Relaxed structures: P63/mmc Mg(0001) on P42/mnm RuO2(100)

10 cells of Mg(0001) on 6 of RuO2(100), with [1-100] along [01-1]; the film is strained by +0.2% and −2.7% in the plane and +0.7% along its normal. The learned potential PET-MAD placed the film on the substrate, for up to three pairs of terminations. DFT then relaxed up to 6 Å on each side of the interface, with the rest of the substrate held and the rest of the film rigid, and the same atoms of each slab alone.

The interface (Mg50O72Ru36), relaxed in r2SCAN+rVV10:
158
Lattice="3.1103 4.4686 0 -12.441 8.9371 0 0 0 38.4" pbc="T T F"
O -0.001 1.589 6.701
O -6.221 6.058 6.701
O -3.111 6.058 6.701
O -0.001 6.058 6.701
O -9.332 10.526 6.701
O -6.221 10.526 6.701
Ru -1.556 2.157 7.629
Ru -7.776 6.625 7.629
Ru -4.666 6.625 7.629
Ru -1.556 6.625 7.629
Ru -10.886 11.094 7.629
Ru -7.776 11.094 7.629
O -3.109 3.132 8.475
O 0.001 3.132 8.475
O -9.329 7.601 8.475
O -6.219 7.601 8.475
O -3.109 7.601 8.475
O -9.329 12.069 8.475
O -4.665 5.34 9.002
O -1.555 5.34 9.002
O 1.555 5.34 9.002
O -10.886 9.808 9.002
O -7.775 9.808 9.002
O -4.665 9.808 9.002
Ru 0 0.006 9.871
Ru -6.22 4.475 9.871
Ru -3.11 4.475 9.871
Ru 0 4.475 9.871
Ru -9.331 8.943 9.871
Ru -6.22 8.943 9.871
O -4.665 3.604 10.739
O -1.554 3.604 10.739
O 1.556 3.604 10.739
O -10.885 8.073 10.739
O -7.775 8.073 10.739
O -4.665 8.073 10.739
O 0.001 1.369 11.25
O -6.22 5.838 11.25
O -3.11 5.838 11.25
O 0.001 5.838 11.25
O -9.33 10.306 11.25
O -6.22 10.306 11.25
Ru -1.555 2.234 12.114
Ru 1.555 2.234 12.114
Ru -7.776 6.703 12.114
Ru -4.665 6.703 12.114
Ru -1.555 6.703 12.114
Ru -7.776 11.171 12.114
O -3.11 3.104 12.983
O 0 3.104 12.983
O -9.331 7.572 12.983
O -6.221 7.572 12.983
O -3.11 7.572 12.983
O -9.331 12.041 12.983
O -4.665 5.338 13.479
O -1.555 5.338 13.479
O 1.555 5.338 13.479
O -10.886 9.806 13.479
O -7.776 9.806 13.479
O -4.665 9.806 13.479
Ru 0.009 0.02 14.331
Ru -0.016 4.448 14.322
Ru -6.215 8.948 14.334
Ru -9.322 8.954 14.343
Ru -3.123 4.429 14.364
Ru -3.114 8.916 14.361
O 1.571 3.632 15.149
O -10.873 8.098 15.211
O -7.764 8.11 15.183
O -4.683 8.052 15.2
O -4.654 3.527 15.291
O -1.57 3.574 15.258
O 0.044 1.422 15.697
O -6.301 5.834 15.718
O -3.206 5.796 15.73
O -9.254 10.331 15.729
O -6.2 10.335 15.706
O -0.023 5.681 15.877
Ru 1.612 2.332 16.481
Ru -4.761 6.718 16.538
Ru -1.468 2.235 16.634
Ru -7.792 6.829 16.552
Ru -7.685 11.238 16.596
Ru -1.71 6.626 16.658
O -6.256 7.625 17.421
O -9.263 12.062 17.392
O 0.064 3.155 17.544
O -3.23 7.594 17.487
O -9.265 7.852 17.506
O -3.2 2.704 17.811
Ru -0.12 5.085 17.848
O 1.858 5.327 18.068
O -4.751 10.105 18.1
O -10.826 10.18 18.102
O -4.865 5.396 18.153
O -7.478 10.077 18.258
O -2.138 5.145 18.406
Ru -11.885 8.765 18.807
Ru -9.314 9.344 18.922
Ru -6.443 4.634 19.045
Ru -5.976 8.848 18.979
Mg -3.418 6.479 19.103
Ru -3.895 3.942 19.183
Mg -9.165 6.887 19.239
Mg 1.297 2.81 19.37
O 0.262 4.441 19.875
Mg -1.495 1.373 19.976
O -7.651 8.053 20.042
O -4.681 7.671 20.08
O -9.32 11.172 20.178
Mg -1.544 4.847 20.342
O -2.349 3.057 20.392
O -2.006 6.894 20.573
Mg -6.356 6.714 20.78
Mg -8.291 9.572 21.229
Mg -8.379 12.604 21.241
Mg -3.372 8.124 21.497
Mg -3.661 2.971 21.762
Mg -0.231 2.366 23.786
Mg -5.163 5.923 23.765
Mg -7.651 7.751 23.938
Mg -10.171 9.562 23.935
Mg -7.345 10.916 23.877
Mg 2.561 3.735 24.011
Mg 0.13 5.487 24.045
Mg -4.895 9.099 23.976
Mg -2.636 4.222 24.164
Mg -2.379 7.299 24.196
Mg -1.204 0.914 26.61
Mg -3.692 2.701 26.61
Mg -0.893 4.042 26.61
Mg -6.18 4.489 26.61
Mg -3.381 5.829 26.61
Mg -8.668 6.276 26.61
Mg -5.869 7.617 26.61
Mg -11.156 8.063 26.61
Mg -8.357 9.404 26.61
Mg -10.845 11.191 26.61
Mg -0.206 2.39 29.219
Mg 2.593 3.73 29.219
Mg -2.694 4.177 29.219
Mg 0.105 5.518 29.219
Mg -5.182 5.964 29.219
Mg -2.383 7.305 29.219
Mg -7.671 7.752 29.219
Mg -4.871 9.092 29.219
Mg -10.159 9.539 29.219
Mg -7.36 10.88 29.219
Mg -1.203 0.915 31.851
Mg -3.691 2.702 31.851
Mg -0.892 4.043 31.851
Mg -6.18 4.49 31.851
Mg -3.38 5.83 31.851
Mg -8.668 6.277 31.851
Mg -5.869 7.618 31.851
Mg -11.156 8.065 31.851
Mg -8.357 9.405 31.851
Mg -10.845 11.193 31.851

The strained slab of P63/mmc Mg(0001) alone (Mg50), relaxed in r2SCAN+rVV10:
50
Lattice="3.1103 4.4686 0 -12.441 8.9371 0 0 0 24" pbc="T T F"
Mg -1.276 0.988 6.777
Mg 1.52 2.329 6.772
Mg -3.767 2.777 6.757
Mg -0.966 4.118 6.769
Mg -6.258 4.564 6.768
Mg -3.457 5.905 6.766
Mg -8.746 6.351 6.769
Mg -5.945 7.692 6.769
Mg -11.231 8.139 6.767
Mg -8.436 9.478 6.765
Mg -0.296 2.462 9.401
Mg 2.503 3.803 9.399
Mg -2.785 4.249 9.397
Mg 0.015 5.591 9.397
Mg -5.272 6.037 9.396
Mg -2.474 7.376 9.396
Mg -7.76 7.825 9.399
Mg -4.961 9.165 9.4
Mg -10.249 9.611 9.399
Mg -7.45 10.952 9.398
Mg -1.281 0.991 12.002
Mg 1.518 2.331 12.002
Mg -3.769 2.778 12.002
Mg -0.97 4.119 12.002
Mg -6.257 4.566 12.002
Mg -3.458 5.906 12.002
Mg -8.745 6.353 12.002
Mg -5.946 7.694 12.002
Mg -11.234 8.14 12.002
Mg -8.434 9.481 12.002
Mg -0.283 2.467 14.611
Mg 2.516 3.807 14.611
Mg -2.771 4.254 14.611
Mg 0.028 5.595 14.611
Mg -5.26 6.041 14.611
Mg -2.46 7.382 14.611
Mg -7.748 7.829 14.611
Mg -4.949 9.169 14.611
Mg -10.236 9.616 14.611
Mg -7.437 10.957 14.611
Mg -1.28 0.992 17.243
Mg 1.519 2.333 17.243
Mg -3.769 2.779 17.243
Mg -0.969 4.12 17.243
Mg -6.257 4.567 17.243
Mg -3.458 5.907 17.243
Mg -8.745 6.354 17.243
Mg -5.946 7.695 17.243
Mg -11.233 8.142 17.243
Mg -8.434 9.482 17.243
